Relaxed crystal structures

GaAl2BC3 (P63cm), relaxed in r2SCAN:
{"group": "P6_3cm", "cell": {"a": 5.904, "c": 16.193}, "sites": [["Ga", "2a", 0, 0, 0.28], ["Ga", "4b", "1/3", "2/3", 0.2768], ["Al", "6c", 0.3347, 0, 0.4074], ["Al", "6c", 0.332, 0, 0.1484], ["C", "6c", 0.3333, 0, 0.2779], ["B", "2a", 0, 0, 1.0269], ["B", "4b", "1/3", "2/3", 0.0284], ["C", "2a", 0, 0, 0.1157], ["C", "2a", 0, 0, 0.4382], ["C", "4b", "1/3", "2/3", 0.1172], ["C", "4b", "1/3", "2/3", 0.4397]]}

Ca3C3S (Aem2), relaxed in BEEF-vdW:
{"group": "Aem2", "cell": {"a": 16.014, "b": 5.489, "c": 5.553}, "sites": [["Ca", "4c", 0.0976, 0.25, -0.0139], ["S", "4c", 0.0864, 0.25, 0.4853], ["Ca", "4c", 0.2567, 0.25, 0.5], ["C", "4c", 0.2693, 0.25, 0.9831], ["C", "4c", 0.3388, 0.25, 0.1154], ["C", "4c", 0.4092, 0.25, 0.2488], ["Ca", "4c", 0.4332, 0.25, 0.7504]]}

Ca3C3S (P21), relaxed in r2SCAN:
{"group": "P2_1", "cell": {"a": 3.88, "b": 3.886, "c": 16.02, "beta": 96.59}, "sites": [["Ca", "2a", 0.2964, 0.25, 0.0972], ["S", "2a", 0.7901, 0.7494, 0.0858], ["Ca", "2a", 0.8868, 0.7635, 0.2564], ["C", "2a", 0.3742, 0.2465, 0.2693], ["C", "2a", 0.5389, 0.382, 0.3388], ["C", "2a", 0.7062, 0.5189, 0.409], ["Ca", "2a", 0.213, 0.0187, 0.4326]]}

Sr2CaC3S (P21), relaxed in BEEF-vdW:
{"group": "P2_1", "cell": {"a": 4.105, "b": 4.182, "c": 16.65, "beta": 98}, "sites": [["Sr", "2a", 0.306, 0.2366, 0.0981], ["S", "2a", 0.7997, 0.7354, 0.0895], ["Sr", "2a", 0.9258, 0.75, 0.2666], ["C", "2a", 0.3955, 0.24, 0.2755], ["C", "2a", 0.5482, 0.3705, 0.3432], ["C", "2a", 0.6962, 0.5035, 0.4131], ["Ca", "2a", 0.2145, 0.1072, 0.4407]]}

Ca3C3S (P21/m), no spin, relaxed in r2SCAN:
{"group": "P2_1/m", "cell": {"a": 4.516, "b": 3.919, "c": 14.54, "beta": 95}, "sites": [["Ca", "2e", 0.1207, 0.25, 0.2191], ["Ca", "2e", 0.28, 0.25, 0.5995], ["Ca", "2e", 0.2394, 0.25, 0.972], ["C", "2e", 0.3091, 0.25, 0.7763], ["C", "2e", 0.5295, 0.25, 0.84], ["C", "2e", 0.7434, 0.25, 0.9117], ["S", "2e", 0.2255, 0.25, 0.4055]]}

SrCa2C3S (P21), relaxed in r2SCAN:
{"group": "P2_1", "cell": {"a": 3.949, "b": 3.983, "c": 16.374, "beta": 97.68}, "sites": [["Ca", "2a", 0.305, 0.25, 0.0942], ["S", "2a", 0.797, 0.7487, 0.083], ["Sr", "2a", 0.9151, 0.7618, 0.2588], ["C", "2a", 0.4011, 0.2515, 0.2678], ["C", "2a", 0.5441, 0.3725, 0.3395], ["C", "2a", 0.6925, 0.5023, 0.4116], ["Ca", "2a", 0.2157, 0.0414, 0.4366]]}

SrCa2C3S (P21), no spin, relaxed in r2SCAN:
{"group": "P2_1", "cell": {"a": 4.02, "b": 4.02, "c": 16.184, "beta": 96.2}, "sites": [["Sr", "2a", 0.2924, 0.25, 0.1007], ["S", "2a", 0.7881, 0.7496, 0.0918], ["Ca", "2a", 0.8788, 0.7654, 0.2636], ["C", "2a", 0.3609, 0.2452, 0.2781], ["C", "2a", 0.5332, 0.3881, 0.3434], ["C", "2a", 0.7053, 0.5268, 0.4105], ["Ca", "2a", 0.2172, 0.033, 0.4347]]}

SrCa2C3S (P21/m), no spin, relaxed in r2SCAN:
{"group": "P2_1/m", "cell": {"a": 4.132, "b": 3.892, "c": 16.065, "beta": 93.1}, "sites": [["Ca", "2e", 0.2056, 0.25, 0.2353], ["Sr", "2e", 0.2675, 0.25, 0.6002], ["Ca", "2e", 0.755, 0.25, 0.0674], ["C", "2e", 0.3214, 0.25, 0.7739], ["C", "2e", 0.5071, 0.25, 0.844], ["C", "2e", 0.6966, 0.25, 0.9143], ["S", "2e", 0.2341, 0.25, 0.4071]]}

Sr2CaC3S (P21), no spin, relaxed in r2SCAN:
{"group": "P2_1", "cell": {"a": 4.069, "b": 4.134, "c": 16.559, "beta": 97.75}, "sites": [["Sr", "2a", 0.3036, 0.2366, 0.0979], ["S", "2a", 0.7975, 0.7355, 0.0889], ["Sr", "2a", 0.919, 0.7522, 0.2659], ["C", "2a", 0.3925, 0.2413, 0.2759], ["C", "2a", 0.5453, 0.3731, 0.3435], ["C", "2a", 0.6949, 0.5076, 0.413], ["Ca", "2a", 0.2139, 0.0868, 0.439]]}

Sr2CaC3S (P21/m), no spin, relaxed in r2SCAN:
{"group": "P2_1/m", "cell": {"a": 4.205, "b": 3.984, "c": 16.38, "beta": 93.27}, "sites": [["Sr", "2e", 0.1896, 0.25, 0.2329], ["Sr", "2e", 0.2712, 0.25, 0.5978], ["Ca", "2e", 0.7398, 0.25, 0.0632], ["C", "2e", 0.3224, 0.25, 0.7731], ["C", "2e", 0.4892, 0.25, 0.8442], ["C", "2e", 0.6692, 0.25, 0.9148], ["S", "2e", 0.2314, 0.25, 0.4103]]}

Sr5Ca4C9S3 (P21), relaxed in BEEF-vdW:
{"group": "P2_1", "cell": {"a": 12.274, "b": 4.136, "c": 16.518, "beta": 97.41}, "sites": [["Sr", "2a", 0.1018, 0.2359, 0.0993], ["Sr", "2a", 0.4333, 0.2326, 0.0995], ["Sr", "2a", 0.7669, 0.2366, 0.0984], ["S", "2a", 0.266, 0.7334, 0.0926], ["S", "2a", 0.5986, 0.7334, 0.0903], ["S", "2a", 0.9318, 0.7354, 0.0887], ["Ca", "2a", 0.3062, 0.728, 0.2631], ["Sr", "2a", 0.6337, 0.7554, 0.269], ["Sr", "2a", 0.9743, 0.7619, 0.2656], ["C", "2a", 0.1329, 0.2508, 0.276], ["C", "2a", 0.4515, 0.217, 0.2765], ["C", "2a", 0.7966, 0.2467, 0.2767], ["C", "2a", 0.1839, 0.3925, 0.3424], ["C", "2a", 0.5105, 0.3409, 0.3428], ["C", "2a", 0.848, 0.3843, 0.3434], ["C", "2a", 0.2344, 0.5339, 0.411], ["C", "2a", 0.5668, 0.4607, 0.4118], ["C", "2a", 0.8979, 0.5195, 0.4134], ["Ca", "2a", 0.0728, 0.1045, 0.4384], ["Ca", "2a", 0.3983, 0.0641, 0.4389], ["Ca", "2a", 0.7447, 0.0862, 0.4397]]}

Sr3Ca3C6S2 (P21), relaxed in BEEF-vdW:
{"group": "P2_1", "cell": {"a": 8.479, "b": 4.127, "c": 16.011, "beta": 97.78}, "sites": [["Sr", "2a", 0.15, 0.2394, 0.1033], ["Sr", "2a", 0.6532, 0.236, 0.101], ["S", "2a", 0.3953, 0.7374, 0.0887], ["S", "2a", 0.9018, 0.7385, 0.1005], ["Ca", "2a", 0.456, 0.7263, 0.2584], ["Sr", "2a", 0.9577, 0.7048, 0.2909], ["C", "2a", 0.222, 0.3005, 0.2851], ["C", "2a", 0.6608, 0.2337, 0.2767], ["C", "2a", 0.2824, 0.4603, 0.3534], ["C", "2a", 0.7713, 0.201, 0.3435], ["C", "2a", 0.3595, 0.6237, 0.4211], ["C", "2a", 0.8767, 0.1614, 0.4132], ["Ca", "2a", 0.1555, 0.1539, 0.4758], ["Ca", "2a", 0.5435, 0.1437, 0.424]]}

SrCa2C3S (P21), relaxed in BEEF-vdW:
{"group": "P2_1", "cell": {"a": 3.983, "b": 4.007, "c": 16.481, "beta": 97.47}, "sites": [["Ca", "2a", 0.3023, 0.25, 0.0943], ["S", "2a", 0.7947, 0.7483, 0.0835], ["Sr", "2a", 0.9076, 0.7624, 0.259], ["C", "2a", 0.3936, 0.2508, 0.268], ["C", "2a", 0.5388, 0.369, 0.3394], ["C", "2a", 0.6895, 0.4946, 0.4114], ["Ca", "2a", 0.2193, 0.0419, 0.438]]}

Sr5Ca4C9S3 (P21), relaxed in r2SCAN:
{"group": "P2_1", "cell": {"a": 12.173, "b": 4.089, "c": 16.434, "beta": 97}, "sites": [["Sr", "2a", 0.1008, 0.2374, 0.099], ["Sr", "2a", 0.4324, 0.2359, 0.0995], ["Sr", "2a", 0.766, 0.2382, 0.098], ["S", "2a", 0.265, 0.7361, 0.092], ["S", "2a", 0.5976, 0.7361, 0.0893], ["S", "2a", 0.9311, 0.7369, 0.0883], ["Ca", "2a", 0.3008, 0.7399, 0.2625], ["Sr", "2a", 0.6313, 0.7584, 0.2677], ["Sr", "2a", 0.9718, 0.7604, 0.2652], ["C", "2a", 0.1335, 0.2446, 0.2763], ["C", "2a", 0.4504, 0.2239, 0.2768], ["C", "2a", 0.7955, 0.2461, 0.2765], ["C", "2a", 0.1844, 0.3859, 0.343], ["C", "2a", 0.5089, 0.3489, 0.3432], ["C", "2a", 0.8468, 0.3813, 0.3437], ["C", "2a", 0.2349, 0.5296, 0.4112], ["C", "2a", 0.5658, 0.4693, 0.4118], ["C", "2a", 0.8975, 0.5153, 0.4134], ["Ca", "2a", 0.0735, 0.0797, 0.4372], ["Ca", "2a", 0.401, 0.0387, 0.4374], ["Ca", "2a", 0.743, 0.064, 0.4383]]}
